Relaxed structures: P-3m1 BaMg2P2(0001) on R-3m SmSI(0001)

1 cell of BaMg2P2(0001) on 1 of SmSI(0001), with [2-1-10] along [1-210]; the film is strained by +4.8% and +4.8% in the plane and −2.4% along its normal. The learned potential PET-MAD placed the film on the substrate, for up to three pairs of terminations. DFT then relaxed up to 6 Å on each side of the interface, with the rest of the substrate held and the rest of the film rigid, and the same atoms of each slab alone.

The interface (3 Ba, 4 I, 6 Mg, 6 P, 4 S and 4 Sm atoms), relaxed in r2SCAN+rVV10:
27
Lattice="4.5567 0 0 -2.2784 3.9462 0 0 0 56" pbc="T T F"
I 0 0.001 7.395
Sm -0.001 2.631 9.338
S 2.279 1.316 10.056
S 0 2.631 12.066
Sm 2.278 1.315 12.827
I 0 0 14.83
I 0 2.631 18.145
Sm 2.278 1.315 20.148
S 0 0 20.91
S 2.28 1.317 22.97
Sm 0.001 0.002 23.714
I 0.001 2.633 25.698
Mg -0.003 2.629 28.78
P 2.275 1.314 29.31
Ba 2.278 3.943 31.376
P -0.001 2.628 33.401
Mg 2.278 1.313 34.146
Mg 0 2.628 35.986
P 2.277 1.313 36.732
Ba 2.277 3.944 38.765
P -0.001 2.628 40.795
Mg 2.278 1.313 41.54
Mg 0 2.628 43.38
P 2.277 1.313 44.126
Ba 2.276 3.945 46.134
P -0.005 2.63 48.233
Mg 2.271 1.317 48.722

The slab of R-3m SmSI(0001) alone (4 I, 4 S and 4 Sm atoms), relaxed in r2SCAN+rVV10:
12
Lattice="4.5567 0 0 -2.2784 3.9462 0 0 0 32" pbc="T T F"
I 0 0.001 6.904
Sm -0.001 2.631 8.847
S 2.279 1.316 9.565
S 0 2.631 11.574
Sm 2.278 1.315 12.336
I 0 0 14.338
I 0 2.631 17.654
Sm 2.278 1.315 19.657
S 0 0 20.418
S 2.277 1.316 22.483
Sm 4.555 0.001 23.243
I -0.002 2.632 25.241

The strained slab of P-3m1 BaMg2P2(0001) alone (3 Ba, 6 Mg and 6 P atoms), relaxed in r2SCAN+rVV10:
15
Lattice="4.5567 0 0 -2.2784 3.9462 0 0 0 33.6" pbc="T T F"
Mg -0.004 2.636 6.801
P 2.273 1.321 7.316
Ba 4.554 0.003 9.412
P -0.002 2.635 11.436
Mg 2.277 1.32 12.182
Mg -0.002 2.635 14.021
P 2.276 1.319 14.768
Ba -0.002 0.004 16.8
P -0.002 2.635 18.83
Mg 2.277 1.32 19.575
Mg -0.002 2.635 21.415
P 2.276 1.319 22.161
Ba -0.004 0.006 24.17
P -0.007 2.637 26.268
Mg 2.27 1.324 26.757
